Relaxed structures from a DFT study of Hf(OMe)4 adsorbed on bare Cu2O(111)

They can include metastable forms and reference structures, such as a clean host or a free molecule. Learned potentials proposed many of the starting structures, and made any amorphous part.

A slab (C4Cu64H12HfO36), relaxed in r2SCAN+rVV10 with the first 48 atoms held:
117
Lattice="11.9648 0 0 -5.9824 10.3618 0 0 0 33" pbc="T T F"
O 3.5 1.739 5
O 9.482 1.739 5
O 0.509 6.92 5
O 6.491 6.92 5
Cu -1.04 2.603 5.627
Cu 4.942 2.603 5.627
Cu -4.031 7.784 5.627
Cu 1.951 7.784 5.627
Cu 3.378 0.077 5.687
Cu 9.361 0.077 5.687
Cu 2.124 2.662 5.716
Cu 8.107 2.662 5.716
Cu 0.387 5.258 5.687
Cu 6.369 5.258 5.687
Cu -0.867 7.843 5.716
Cu 5.116 7.843 5.716
O 0.505 3.472 6.111
O 6.487 3.472 6.111
O -2.486 8.653 6.111
O 3.496 8.653 6.111
Cu -2.011 4.684 6.224
Cu 3.971 4.684 6.224
Cu -5.002 9.865 6.224
Cu 0.98 9.865 6.224
O -0.15 0.395 7.472
O 5.833 0.395 7.472
O -3.141 5.576 7.472
O 2.841 5.576 7.472
Cu 0.05 3.676 7.914
Cu 6.032 3.676 7.914
Cu -2.941 8.857 7.914
Cu 3.041 8.857 7.914
Cu 1.334 1.229 8.211
Cu 4.325 1.218 8.158
Cu 7.316 1.229 8.211
Cu 10.307 1.218 8.158
Cu -1.658 6.41 8.211
Cu 1.334 6.399 8.158
Cu 4.325 6.41 8.211
Cu 7.316 6.399 8.158
Cu 2.772 3.872 8.253
Cu 8.754 3.872 8.253
Cu -0.219 9.053 8.253
Cu 5.763 9.053 8.253
O 2.842 2.11 8.836
O 8.824 2.11 8.836
O -0.149 7.291 8.836
O 5.833 7.291 8.836
O 5.709 3.966 9.724
O -3.248 9.012 9.747
O 2.643 9.019 9.724
O -0.181 3.729 9.752
Cu 7.299 4.708 10.332
Cu -1.742 9.956 10.307
Cu -0.253 2 10.42
Cu -1.646 4.607 10.448
Cu 1.266 4.662 10.448
Cu -3.17 7.27 10.369
Cu -4.759 9.82 10.45
Cu 1.21 9.981 10.401
Cu 5.708 2.264 10.456
Cu 4.217 4.785 10.459
Cu 2.659 7.327 10.484
Cu 4.135 9.846 10.452
Cu 2.925 1.979 10.657
Cu 8.686 2.162 10.665
Cu -0.312 7.155 10.659
Cu 5.597 7.381 10.658
O 5.706 0.518 11.032
O -3.126 5.529 11
O 11.66 0.277 11.113
O 2.704 5.603 11.164
Cu 1.257 2.833 12.314
O 2.919 1.885 12.494
O 8.558 2.273 12.496
O -0.494 7.006 12.492
O 5.362 7.534 12.488
Cu 7.857 5.879 12.566
Cu -0.716 9.923 12.605
Cu 8.394 0.457 12.825
Cu 10.254 2.891 12.829
Cu 4.327 3.052 12.779
Cu -0.272 5.215 12.812
Cu 3.758 8.364 12.829
Cu 2.809 0.082 12.888
Cu -0.114 0.587 12.914
Cu 7.091 3.342 12.857
Cu 2.443 5.148 12.931
Cu 0.92 8.121 12.903
Cu 7.03 8.172 12.948
Cu 5.494 5.761 12.957
Cu -2.018 7.915 12.994
O -0.107 3.512 13.507
O 2.271 9.144 13.487
O 5.6 4.08 13.565
O -3.417 8.822 13.67
O 0.1 1.055 14.707
O 2.095 4.668 14.708
Hf 0.995 2.914 15.194
H 4.578 2.016 15.295
H 3.8 0.423 15.464
H 4.026 4.76 15.49
H -4.93 9.741 15.502
H 3.064 6.262 15.61
H 5.247 9.726 15.563
C 3.03 5.171 15.674
C -5.824 10.349 15.662
O 2.587 2.047 15.822
C 3.844 1.44 15.875
H 0.184 0.403 16.674
O 0.032 3.447 16.745
H 2.705 4.89 16.681
H 4.192 1.381 16.911
C -0.311 3.653 18.084
H -1.239 3.123 18.32
H -0.466 4.719 18.272
H 0.479 3.29 18.749

A slab (C4Cu64H12HfO36), relaxed in r2SCAN+rVV10 with the first 48 atoms held:
117
Lattice="11.9648 0 0 -5.9824 10.3618 0 0 0 33" pbc="T T F"
O 3.5 1.739 5
O 9.482 1.739 5
O 0.509 6.92 5
O 6.491 6.92 5
Cu -1.04 2.603 5.627
Cu 4.942 2.603 5.627
Cu -4.031 7.784 5.627
Cu 1.951 7.784 5.627
Cu 3.378 0.077 5.687
Cu 9.361 0.077 5.687
Cu 2.124 2.662 5.716
Cu 8.107 2.662 5.716
Cu 0.387 5.258 5.687
Cu 6.369 5.258 5.687
Cu -0.867 7.843 5.716
Cu 5.116 7.843 5.716
O 0.505 3.472 6.111
O 6.487 3.472 6.111
O -2.486 8.653 6.111
O 3.496 8.653 6.111
Cu -2.011 4.684 6.224
Cu 3.971 4.684 6.224
Cu -5.002 9.865 6.224
Cu 0.98 9.865 6.224
O -0.15 0.395 7.472
O 5.833 0.395 7.472
O -3.141 5.576 7.472
O 2.841 5.576 7.472
Cu 0.05 3.676 7.914
Cu 6.032 3.676 7.914
Cu -2.941 8.857 7.914
Cu 3.041 8.857 7.914
Cu 1.334 1.229 8.211
Cu 4.325 1.218 8.158
Cu 7.316 1.229 8.211
Cu 10.307 1.218 8.158
Cu -1.658 6.41 8.211
Cu 1.334 6.399 8.158
Cu 4.325 6.41 8.211
Cu 7.316 6.399 8.158
Cu 2.772 3.872 8.253
Cu 8.754 3.872 8.253
Cu -0.219 9.053 8.253
Cu 5.763 9.053 8.253
O 2.842 2.11 8.836
O 8.824 2.11 8.836
O -0.149 7.291 8.836
O 5.833 7.291 8.836
O -0.305 3.728 9.736
O 5.76 3.917 9.732
O 2.7 8.9 9.739
O -3.2 9.082 9.735
Cu -1.749 4.718 10.341
Cu 1.266 9.903 10.335
Cu -0.314 1.988 10.388
Cu 5.778 2.206 10.435
Cu 1.208 4.575 10.409
Cu 7.256 4.797 10.382
Cu -3.187 7.374 10.445
Cu -1.701 9.971 10.378
Cu 4.253 4.697 10.485
Cu 2.713 7.196 10.47
Cu 4.19 9.726 10.465
Cu -4.73 9.837 10.455
Cu 8.753 1.855 10.663
Cu 2.929 2.053 10.67
Cu -0.262 7.056 10.655
Cu 5.782 7.265 10.669
O 5.796 0.468 11.029
O 11.66 0.267 11.095
O 2.682 5.46 11.123
O -3.196 5.639 11.051
Cu 1.138 2.806 12.263
O 8.676 1.56 12.497
O 2.909 2.043 12.515
Cu 8.931 4.491 12.537
O -0.396 6.714 12.472
O 5.8 7.262 12.506
Cu -0.078 9.654 12.507
Cu 4.485 2.983 12.75
Cu 2.96 0.213 12.772
Cu 5.932 5.444 12.801
Cu 4.114 7.918 12.842
Cu -4.586 8.184 12.771
Cu 0.072 0.393 12.891
Cu 7.315 2.732 12.892
Cu -0.459 4.927 12.901
Cu 2.393 5.037 12.889
Cu -1.74 7.897 12.881
Cu 2.493 10.129 12.927
Cu 10.194 2.461 13.026
Cu 1.122 7.624 12.999
O 5.962 3.764 13.455
O -3.086 8.914 13.478
O -0.21 3.247 13.623
O 2.578 8.463 13.624
O 0.343 0.791 14.693
O 2.1 4.517 14.657
Hf 1.145 2.691 15.166
H 4.791 1.912 15.302
H 4.008 0.314 15.358
H 4.052 4.69 15.377
H -4.539 9.522 15.38
H 3.045 6.163 15.492
H 5.65 9.381 15.524
C 3.049 5.074 15.583
C -5.463 10.061 15.606
C 4.043 1.304 15.828
O 2.788 1.918 15.775
H 0.565 0.084 16.629
H 2.765 4.801 16.605
O 0.241 3.143 16.78
H 4.362 1.187 16.869
C 0.172 3.202 18.177
H -0.699 2.645 18.533
H 0.073 4.241 18.504
H 1.072 2.776 18.633

A slab (C4Cu64H12HfO36), relaxed in r2SCAN+rVV10 with the first 48 atoms held:
117
Lattice="11.9648 0 0 -5.9824 10.3618 0 0 0 33" pbc="T T F"
O 3.5 1.739 5
O 9.482 1.739 5
O 0.509 6.92 5
O 6.491 6.92 5
Cu -1.04 2.603 5.627
Cu 4.942 2.603 5.627
Cu -4.031 7.784 5.627
Cu 1.951 7.784 5.627
Cu 3.378 0.077 5.687
Cu 9.361 0.077 5.687
Cu 2.124 2.662 5.716
Cu 8.107 2.662 5.716
Cu 0.387 5.258 5.687
Cu 6.369 5.258 5.687
Cu -0.867 7.843 5.716
Cu 5.116 7.843 5.716
O 0.505 3.472 6.111
O 6.487 3.472 6.111
O -2.486 8.653 6.111
O 3.496 8.653 6.111
Cu -2.011 4.684 6.224
Cu 3.971 4.684 6.224
Cu -5.002 9.865 6.224
Cu 0.98 9.865 6.224
O -0.15 0.395 7.472
O 5.833 0.395 7.472
O -3.141 5.576 7.472
O 2.841 5.576 7.472
Cu 0.05 3.676 7.914
Cu 6.032 3.676 7.914
Cu -2.941 8.857 7.914
Cu 3.041 8.857 7.914
Cu 1.334 1.229 8.211
Cu 4.325 1.218 8.158
Cu 7.316 1.229 8.211
Cu 10.307 1.218 8.158
Cu -1.658 6.41 8.211
Cu 1.334 6.399 8.158
Cu 4.325 6.41 8.211
Cu 7.316 6.399 8.158
Cu 2.772 3.872 8.253
Cu 8.754 3.872 8.253
Cu -0.219 9.053 8.253
Cu 5.763 9.053 8.253
O 2.842 2.11 8.836
O 8.824 2.11 8.836
O -0.149 7.291 8.836
O 5.833 7.291 8.836
O -0.192 3.962 9.734
O -3.33 8.938 9.73
O 5.78 3.745 9.751
O 2.78 9.023 9.752
Cu 1.22 9.846 10.334
Cu 5.704 2.015 10.411
Cu -0.185 2.258 10.449
Cu -1.716 4.738 10.448
Cu 1.347 4.754 10.408
Cu -1.829 9.763 10.44
Cu -4.748 9.958 10.35
Cu 4.263 9.951 10.368
Cu 4.321 4.626 10.472
Cu 7.256 4.598 10.482
Cu -3.277 7.237 10.467
Cu 2.843 7.309 10.452
Cu 2.777 1.993 10.665
Cu 8.921 2.07 10.666
Cu 5.78 7.067 10.659
Cu -0.158 7.477 10.656
O 5.658 0.277 11.036
O -0.248 0.517 11.014
O 2.863 5.573 11.108
O 8.72 5.514 11.161
Cu -0.128 5.634 12.326
O 2.699 1.871 12.499
O 9.091 2.022 12.504
O 5.722 6.843 12.494
O -0.13 7.548 12.496
Cu 6.676 0.374 12.632
Cu 5.902 9.835 12.573
Cu 4.349 2.639 12.837
Cu 1.311 3.029 12.814
Cu -1.431 3.11 12.807
Cu 5.802 5.04 12.839
Cu -1.842 8.188 12.787
Cu 2.506 0.068 12.869
Cu 7.423 2.695 12.911
Cu -2.724 5.505 12.928
Cu 2.503 5.571 12.909
Cu 1.484 8.351 12.905
Cu 9.074 0.248 13.008
Cu 7.19 7.846 12.965
Cu 4.337 7.968 12.954
O 5.866 3.363 13.495
O -0.033 4.1 13.497
O -3.368 8.771 13.576
O 3.013 8.945 13.685
O -2.131 5.436 14.7
O 1.991 5.51 14.698
Hf -0.064 5.342 15.184
H -1.057 8.861 15.376
H -3.184 7.043 15.513
H 2.991 7.144 15.52
H 0.712 8.967 15.537
H 7.969 5.453 15.604
H 3.875 5.59 15.555
C -3.036 5.972 15.678
C 2.896 6.065 15.663
O -0.105 7.117 15.924
C -0.194 8.511 15.957
H -0.042 2.14 16.161
O -0.052 4.149 16.681
H -2.627 5.815 16.68
H 2.519 5.868 16.671
C -0.059 2.79 17.044
H -0.308 8.858 16.989
H -0.957 2.564 17.624
H 0.818 2.565 17.657

A slab (C4Cu64H12HfO36), relaxed in r2SCAN+rVV10 with the first 48 atoms held:
117
Lattice="11.9648 0 0 -5.9824 10.3618 0 0 0 33" pbc="T T F"
O 3.5 1.739 5
O 9.482 1.739 5
O 0.509 6.92 5
O 6.491 6.92 5
Cu -1.04 2.603 5.627
Cu 4.942 2.603 5.627
Cu -4.031 7.784 5.627
Cu 1.951 7.784 5.627
Cu 3.378 0.077 5.687
Cu 9.361 0.077 5.687
Cu 2.124 2.662 5.716
Cu 8.107 2.662 5.716
Cu 0.387 5.258 5.687
Cu 6.369 5.258 5.687
Cu -0.867 7.843 5.716
Cu 5.116 7.843 5.716
O 0.505 3.472 6.111
O 6.487 3.472 6.111
O -2.486 8.653 6.111
O 3.496 8.653 6.111
Cu -2.011 4.684 6.224
Cu 3.971 4.684 6.224
Cu -5.002 9.865 6.224
Cu 0.98 9.865 6.224
O -0.15 0.395 7.472
O 5.833 0.395 7.472
O -3.141 5.576 7.472
O 2.841 5.576 7.472
Cu 0.05 3.676 7.914
Cu 6.032 3.676 7.914
Cu -2.941 8.857 7.914
Cu 3.041 8.857 7.914
Cu 1.334 1.229 8.211
Cu 4.325 1.218 8.158
Cu 7.316 1.229 8.211
Cu 10.307 1.218 8.158
Cu -1.658 6.41 8.211
Cu 1.334 6.399 8.158
Cu 4.325 6.41 8.211
Cu 7.316 6.399 8.158
Cu 2.772 3.872 8.253
Cu 8.754 3.872 8.253
Cu -0.219 9.053 8.253
Cu 5.763 9.053 8.253
O 2.842 2.11 8.836
O 8.824 2.11 8.836
O -0.149 7.291 8.836
O 5.833 7.291 8.836
O -0.302 3.725 9.737
O 5.758 3.92 9.732
O 2.7 8.896 9.739
O -3.203 9.086 9.735
Cu -1.746 4.715 10.342
Cu 1.266 9.899 10.336
Cu -0.312 1.986 10.392
Cu 5.777 2.208 10.434
Cu 1.209 4.573 10.415
Cu 7.255 4.8 10.377
Cu -3.189 7.378 10.443
Cu -1.702 9.972 10.377
Cu 4.251 4.697 10.488
Cu 2.712 7.193 10.473
Cu 4.189 9.724 10.466
Cu -4.733 9.838 10.457
Cu 8.746 1.853 10.662
Cu 2.932 2.054 10.668
Cu -0.268 7.06 10.655
Cu 5.783 7.266 10.669
O 5.796 0.469 11.026
O -3.195 5.642 11.043
O 11.658 0.265 11.1
O 2.682 5.459 11.132
Cu 1.146 2.798 12.276
O 8.66 1.556 12.495
O 2.916 2.044 12.511
Cu 8.907 4.496 12.532
O -0.408 6.725 12.472
O 5.801 7.262 12.506
Cu -0.089 9.661 12.509
Cu 2.961 0.217 12.781
Cu 4.487 2.987 12.757
Cu 5.936 5.446 12.807
Cu 4.114 7.918 12.841
Cu -4.59 8.188 12.778
Cu 0.06 0.398 12.898
Cu 7.305 2.732 12.899
Cu -0.475 4.934 12.887
Cu 2.37 5.044 12.896
Cu -1.751 7.907 12.887
Cu 2.484 10.125 12.927
Cu 10.177 2.464 13.014
Cu 1.115 7.629 12.998
O 5.959 3.769 13.469
O -3.095 8.921 13.492
O -0.225 3.252 13.603
O 2.575 8.459 13.623
O 0.315 0.806 14.7
O 2.055 4.536 14.665
Hf 1.094 2.715 15.18
H 4.743 1.968 15.335
H 3.977 0.362 15.382
H 3.999 4.715 15.405
H -4.559 9.545 15.392
H 2.991 6.189 15.496
H 5.63 9.393 15.532
C 2.993 5.101 15.597
C -5.487 10.078 15.615
O 2.738 1.952 15.8
C 3.999 1.351 15.856
H 0.536 0.103 16.638
H 2.698 4.838 16.617
O 0.155 3.176 16.769
H 4.315 1.233 16.897
C -0.048 3.282 18.149
H -0.946 2.73 18.439
H -0.183 4.33 18.428
H 0.806 2.878 18.702

A slab (C4Cu64H12HfO36), relaxed in r2SCAN+rVV10 with the first 48 atoms held:
117
Lattice="11.9648 0 0 -5.9824 10.3618 0 0 0 33" pbc="T T F"
O 3.5 1.739 5
O 9.482 1.739 5
O 0.509 6.92 5
O 6.491 6.92 5
Cu -1.04 2.603 5.627
Cu 4.942 2.603 5.627
Cu -4.031 7.784 5.627
Cu 1.951 7.784 5.627
Cu 3.378 0.077 5.687
Cu 9.361 0.077 5.687
Cu 2.124 2.662 5.716
Cu 8.107 2.662 5.716
Cu 0.387 5.258 5.687
Cu 6.369 5.258 5.687
Cu -0.867 7.843 5.716
Cu 5.116 7.843 5.716
O 0.505 3.472 6.111
O 6.487 3.472 6.111
O -2.486 8.653 6.111
O 3.496 8.653 6.111
Cu -2.011 4.684 6.224
Cu 3.971 4.684 6.224
Cu -5.002 9.865 6.224
Cu 0.98 9.865 6.224
O -0.15 0.395 7.472
O 5.833 0.395 7.472
O -3.141 5.576 7.472
O 2.841 5.576 7.472
Cu 0.05 3.676 7.914
Cu 6.032 3.676 7.914
Cu -2.941 8.857 7.914
Cu 3.041 8.857 7.914
Cu 1.334 1.229 8.211
Cu 4.325 1.218 8.158
Cu 7.316 1.229 8.211
Cu 10.307 1.218 8.158
Cu -1.658 6.41 8.211
Cu 1.334 6.399 8.158
Cu 4.325 6.41 8.211
Cu 7.316 6.399 8.158
Cu 2.772 3.872 8.253
Cu 8.754 3.872 8.253
Cu -0.219 9.053 8.253
Cu 5.763 9.053 8.253
O 2.842 2.11 8.836
O 8.824 2.11 8.836
O -0.149 7.291 8.836
O 5.833 7.291 8.836
O 5.755 3.952 9.732
O 2.728 8.924 9.749
O -0.24 3.738 9.754
O -3.229 9.023 9.75
Cu 1.27 9.907 10.339
Cu -0.25 2.014 10.442
Cu 5.773 2.233 10.421
Cu 1.251 4.606 10.449
Cu -1.712 4.651 10.415
Cu 7.271 4.77 10.421
Cu -4.743 9.846 10.437
Cu -1.724 9.924 10.361
Cu 4.25 4.718 10.501
Cu 2.74 7.223 10.498
Cu -3.186 7.313 10.465
Cu 4.215 9.765 10.482
Cu 8.725 1.915 10.651
Cu 2.936 2.04 10.653
Cu -0.233 7.144 10.654
Cu 5.801 7.306 10.663
O 5.761 0.474 10.961
O 11.684 0.299 11.14
O -3.163 5.577 11.102
O 2.711 5.497 11.187
O 8.629 1.76 12.481
O 3.006 1.961 12.482
O -0.323 6.937 12.479
O 5.816 7.367 12.497
Cu -0.096 9.852 12.564
Cu 1.311 2.665 12.682
Cu -0.365 5.104 12.668
Cu 10.193 2.683 12.799
Cu 7.235 2.909 12.837
Cu 4.475 3.025 12.804
Cu 5.917 5.563 12.837
Cu 4.158 8.091 12.838
Cu 0.331 0.228 12.921
Cu 2.976 0.176 12.92
Cu 8.812 4.953 12.872
Cu -1.718 8.026 12.943
Cu -4.574 8.218 12.899
Cu 2.496 10.324 12.893
Cu 2.322 5.134 12.95
Cu 1.197 7.847 12.986
O -0.21 3.417 13.437
O 5.89 3.9 13.509
O 2.646 8.681 13.631
O -3.096 8.904 13.678
H 10.912 0.671 14.541
H 8.786 4.441 14.526
H 0.747 0.174 14.636
O 1.949 4.804 14.769
H -2.671 6.217 14.794
C -0.148 0.636 15.184
C -2.681 5.205 15.232
H 3.955 4.894 15.312
H 3.077 6.449 15.358
Hf 0.256 3.811 15.525
O -1.437 4.784 15.608
C 3.008 5.378 15.568
O 0.193 1.853 15.708
H 5.634 10.246 15.956
H 8.568 5.21 16.063
H 2.786 5.226 16.623
O 0.83 4.115 17.334
C 1.171 4.053 18.68
H 2.156 4.501 18.854
H 1.204 3.014 19.023
H 0.439 4.597 19.287

A slab (C4Cu64H12HfO36), relaxed in r2SCAN+rVV10 with the first 48 atoms held:
117
Lattice="11.9648 0 0 -5.9824 10.3618 0 0 0 33" pbc="T T F"
O 3.5 1.739 5
O 9.482 1.739 5
O 0.509 6.92 5
O 6.491 6.92 5
Cu -1.04 2.603 5.627
Cu 4.942 2.603 5.627
Cu -4.031 7.784 5.627
Cu 1.951 7.784 5.627
Cu 3.378 0.077 5.687
Cu 9.361 0.077 5.687
Cu 2.124 2.662 5.716
Cu 8.107 2.662 5.716
Cu 0.387 5.258 5.687
Cu 6.369 5.258 5.687
Cu -0.867 7.843 5.716
Cu 5.116 7.843 5.716
O 0.505 3.472 6.111
O 6.487 3.472 6.111
O -2.486 8.653 6.111
O 3.496 8.653 6.111
Cu -2.011 4.684 6.224
Cu 3.971 4.684 6.224
Cu -5.002 9.865 6.224
Cu 0.98 9.865 6.224
O -0.15 0.395 7.472
O 5.833 0.395 7.472
O -3.141 5.576 7.472
O 2.841 5.576 7.472
Cu 0.05 3.676 7.914
Cu 6.032 3.676 7.914
Cu -2.941 8.857 7.914
Cu 3.041 8.857 7.914
Cu 1.334 1.229 8.211
Cu 4.325 1.218 8.158
Cu 7.316 1.229 8.211
Cu 10.307 1.218 8.158
Cu -1.658 6.41 8.211
Cu 1.334 6.399 8.158
Cu 4.325 6.41 8.211
Cu 7.316 6.399 8.158
Cu 2.772 3.872 8.253
Cu 8.754 3.872 8.253
Cu -0.219 9.053 8.253
Cu 5.763 9.053 8.253
O 2.842 2.11 8.836
O 8.824 2.11 8.836
O -0.149 7.291 8.836
O 5.833 7.291 8.836
O 5.705 3.965 9.724
O -3.249 9.012 9.747
O 2.643 9.018 9.724
O -0.18 3.73 9.754
Cu 7.296 4.707 10.33
Cu -1.742 9.954 10.307
Cu -0.25 2.001 10.42
Cu -1.647 4.608 10.447
Cu -3.171 7.269 10.368
Cu -4.76 9.82 10.45
Cu 1.21 9.98 10.401
Cu 5.707 2.264 10.456
Cu 1.267 4.663 10.452
Cu 4.215 4.785 10.461
Cu 2.658 7.327 10.486
Cu 4.135 9.847 10.45
Cu 2.927 1.979 10.655
Cu 8.677 2.163 10.664
Cu -0.316 7.161 10.659
Cu 5.595 7.382 10.658
O 5.705 0.517 11.031
O -3.129 5.528 10.999
O 11.659 0.278 11.112
O 2.704 5.604 11.17
Cu 1.265 2.825 12.329
O 2.924 1.883 12.491
O 8.542 2.276 12.495
O -0.503 7.019 12.493
O 5.353 7.539 12.486
Cu 7.846 5.887 12.559
Cu -0.723 9.932 12.609
Cu 8.384 0.462 12.829
Cu 10.239 2.898 12.816
Cu 4.324 3.057 12.788
Cu -0.284 5.226 12.801
Cu 3.751 8.37 12.833
Cu 2.802 0.084 12.895
Cu -0.137 0.596 12.915
Cu 7.079 3.349 12.86
Cu 2.429 5.154 12.937
Cu 0.913 8.129 12.907
Cu 5.486 5.769 12.962
Cu -2.028 7.924 12.996
Cu 7.02 8.176 12.952
O -0.117 3.518 13.486
O 2.266 9.149 13.494
O 5.591 4.09 13.574
O -3.429 8.826 13.677
O 0.056 1.073 14.708
O 2.062 4.681 14.713
Hf 0.951 2.933 15.197
H 4.529 2.015 15.315
H 3.74 0.428 15.481
H 3.99 4.758 15.504
H -4.973 9.761 15.507
H 3.041 6.268 15.617
H 5.204 9.741 15.558
C 0.112 0.005 15.663
C 2.996 5.177 15.683
O 2.537 2.06 15.836
C 3.789 1.445 15.892
H 0.132 0.42 16.675
O -0.033 3.481 16.725
H 2.664 4.899 16.688
H 4.135 1.382 16.929
C -0.652 3.821 17.929
H -1.664 3.408 17.963
H -0.719 4.908 18.025
H -0.084 3.429 18.779

A slab (C4Cu64H12HfO36), relaxed in r2SCAN+rVV10 with the first 48 atoms held:
117
Lattice="11.9648 0 0 -5.9824 10.3618 0 0 0 33" pbc="T T F"
O 3.5 1.739 5
O 9.482 1.739 5
O 0.509 6.92 5
O 6.491 6.92 5
Cu -1.04 2.603 5.627
Cu 4.942 2.603 5.627
Cu -4.031 7.784 5.627
Cu 1.951 7.784 5.627
Cu 3.378 0.077 5.687
Cu 9.361 0.077 5.687
Cu 2.124 2.662 5.716
Cu 8.107 2.662 5.716
Cu 0.387 5.258 5.687
Cu 6.369 5.258 5.687
Cu -0.867 7.843 5.716
Cu 5.116 7.843 5.716
O 0.505 3.472 6.111
O 6.487 3.472 6.111
O -2.486 8.653 6.111
O 3.496 8.653 6.111
Cu -2.011 4.684 6.224
Cu 3.971 4.684 6.224
Cu -5.002 9.865 6.224
Cu 0.98 9.865 6.224
O -0.15 0.395 7.472
O 5.833 0.395 7.472
O -3.141 5.576 7.472
O 2.841 5.576 7.472
Cu 0.05 3.676 7.914
Cu 6.032 3.676 7.914
Cu -2.941 8.857 7.914
Cu 3.041 8.857 7.914
Cu 1.334 1.229 8.211
Cu 4.325 1.218 8.158
Cu 7.316 1.229 8.211
Cu 10.307 1.218 8.158
Cu -1.658 6.41 8.211
Cu 1.334 6.399 8.158
Cu 4.325 6.41 8.211
Cu 7.316 6.399 8.158
Cu 2.772 3.872 8.253
Cu 8.754 3.872 8.253
Cu -0.219 9.053 8.253
Cu 5.763 9.053 8.253
O 2.842 2.11 8.836
O 8.824 2.11 8.836
O -0.149 7.291 8.836
O 5.833 7.291 8.836
O 5.707 3.964 9.724
O -3.244 9.012 9.747
O 2.635 9.02 9.722
O -0.186 3.734 9.752
Cu 7.295 4.709 10.332
Cu -1.741 9.956 10.312
Cu -0.254 2.003 10.412
Cu -1.652 4.612 10.447
Cu 1.264 4.666 10.446
Cu -3.172 7.271 10.371
Cu -4.757 9.819 10.444
Cu 4.13 9.845 10.444
Cu 1.205 9.982 10.404
Cu 5.704 2.264 10.459
Cu 4.217 4.785 10.457
Cu 2.656 7.33 10.482
Cu 2.923 1.98 10.659
Cu 8.673 2.163 10.664
Cu -0.317 7.164 10.659
Cu 5.596 7.379 10.658
O 5.703 0.52 11.039
O -3.132 5.531 11.005
O 11.658 0.277 11.096
O 2.704 5.604 11.158
Cu 1.25 2.834 12.313
O 2.91 1.887 12.499
O 8.537 2.275 12.495
O -0.504 7.025 12.493
O 5.357 7.533 12.486
Cu 7.846 5.878 12.569
Cu -0.727 9.938 12.619
Cu 8.384 0.461 12.828
Cu 10.232 2.899 12.815
Cu 4.319 3.051 12.796
Cu -0.285 5.233 12.8
Cu 3.755 8.366 12.829
Cu 2.798 0.086 12.903
Cu -0.131 0.588 12.896
Cu 7.075 3.347 12.867
Cu 2.439 5.15 12.924
Cu 0.914 8.133 12.906
Cu 5.484 5.762 12.965
Cu -2.029 7.927 13.001
Cu 7.022 8.173 12.953
O -0.128 3.525 13.483
O 2.271 9.148 13.49
O 5.587 4.084 13.58
O -3.431 8.827 13.681
O 0.072 1.064 14.684
O 2.081 4.665 14.694
Hf 0.957 2.927 15.173
H 4.488 1.98 15.38
H 3.994 4.767 15.517
H -5.015 9.736 15.514
H 5.162 9.766 15.542
H 3.669 0.411 15.566
H 3.029 6.269 15.602
C 0.086 0.005 15.653
C 2.994 5.179 15.677
O 2.504 2.069 15.93
C 3.744 1.429 15.971
H -1.883 4.405 16.08
H 0.105 0.433 16.659
O -0.1 3.513 16.659
H 2.647 4.905 16.677
H 4.103 1.365 17.003
C -1.3 4.173 16.98
H -1.082 5.108 17.503
H -1.908 3.542 17.633

A slab (C4Cu64H12HfO36), relaxed in r2SCAN+rVV10 with the first 48 atoms held:
117
Lattice="11.9648 0 0 -5.9824 10.3618 0 0 0 33" pbc="T T F"
O 3.5 1.739 5
O 9.482 1.739 5
O 0.509 6.92 5
O 6.491 6.92 5
Cu -1.04 2.603 5.627
Cu 4.942 2.603 5.627
Cu -4.031 7.784 5.627
Cu 1.951 7.784 5.627
Cu 3.378 0.077 5.687
Cu 9.361 0.077 5.687
Cu 2.124 2.662 5.716
Cu 8.107 2.662 5.716
Cu 0.387 5.258 5.687
Cu 6.369 5.258 5.687
Cu -0.867 7.843 5.716
Cu 5.116 7.843 5.716
O 0.505 3.472 6.111
O 6.487 3.472 6.111
O -2.486 8.653 6.111
O 3.496 8.653 6.111
Cu -2.011 4.684 6.224
Cu 3.971 4.684 6.224
Cu -5.002 9.865 6.224
Cu 0.98 9.865 6.224
O -0.15 0.395 7.472
O 5.833 0.395 7.472
O -3.141 5.576 7.472
O 2.841 5.576 7.472
Cu 0.05 3.676 7.914
Cu 6.032 3.676 7.914
Cu -2.941 8.857 7.914
Cu 3.041 8.857 7.914
Cu 1.334 1.229 8.211
Cu 4.325 1.218 8.158
Cu 7.316 1.229 8.211
Cu 10.307 1.218 8.158
Cu -1.658 6.41 8.211
Cu 1.334 6.399 8.158
Cu 4.325 6.41 8.211
Cu 7.316 6.399 8.158
Cu 2.772 3.872 8.253
Cu 8.754 3.872 8.253
Cu -0.219 9.053 8.253
Cu 5.763 9.053 8.253
O 2.842 2.11 8.836
O 8.824 2.11 8.836
O -0.149 7.291 8.836
O 5.833 7.291 8.836
O -0.21 3.792 9.744
O 5.65 3.947 9.717
O -3.18 8.979 9.747
O 2.65 9.123 9.715
Cu 7.229 4.717 10.32
Cu 4.235 9.88 10.308
Cu -0.169 2.051 10.381
Cu 5.649 2.229 10.423
Cu -1.686 4.653 10.443
Cu 1.219 4.742 10.447
Cu 4.169 4.845 10.39
Cu -3.146 7.242 10.382
Cu -4.664 9.838 10.435
Cu 2.647 7.435 10.472
Cu -1.742 9.895 10.488
Cu 1.186 9.987 10.46
Cu 2.652 1.995 10.658
Cu 8.618 2.274 10.656
Cu -0.236 7.295 10.668
Cu 5.579 7.435 10.66
O 11.751 0.305 11.011
O 8.76 5.504 11.025
O 5.685 0.512 11.139
O 2.676 5.697 11.103
Cu 4.132 3.173 12.294
Cu 10.68 0.818 12.482
O 2.599 2.01 12.5
O 8.322 2.565 12.465
Cu 7.702 5.99 12.504
O -0.317 7.269 12.503
O 5.283 7.666 12.483
Cu 2.63 0.183 12.762
Cu 1.002 2.893 12.78
Cu -0.292 5.445 12.781
Cu -1.957 8.058 12.811
Cu 1.094 8.404 12.839
Cu 5.484 1.005 12.901
Cu 10.017 3.135 12.89
Cu 6.803 3.522 12.865
Cu 2.613 5.321 12.902
Cu 6.977 8.248 12.908
Cu 3.82 8.721 12.91
Cu 8.327 0.794 12.988
Cu 5.313 5.898 13.002
O -0.395 3.784 13.497
O -3.414 8.883 13.483
O 5.224 4.15 13.59
O 2.332 9.474 13.61
O 5.21 1.543 14.669
O 2.852 4.912 14.707
Hf 4.126 3.293 15.192
H 1.643 0.516 15.35
H 0.645 1.989 15.405
H 0.891 4.762 15.397
H -1.598 10.139 15.417
H 1.645 6.376 15.537
H 0.184 10.263 15.498
C 5.227 0.45 15.603
C 1.816 5.3 15.621
O 2.644 2.252 15.82
C 1.488 1.468 15.875
H 5.154 0.839 16.623
H 2.129 5.072 16.645
O 5.02 3.89 16.758
H 1.229 1.251 16.916
C 5.354 4.105 18.098
H 6.358 3.724 18.3
H 5.339 5.175 18.322
H 4.646 3.599 18.762
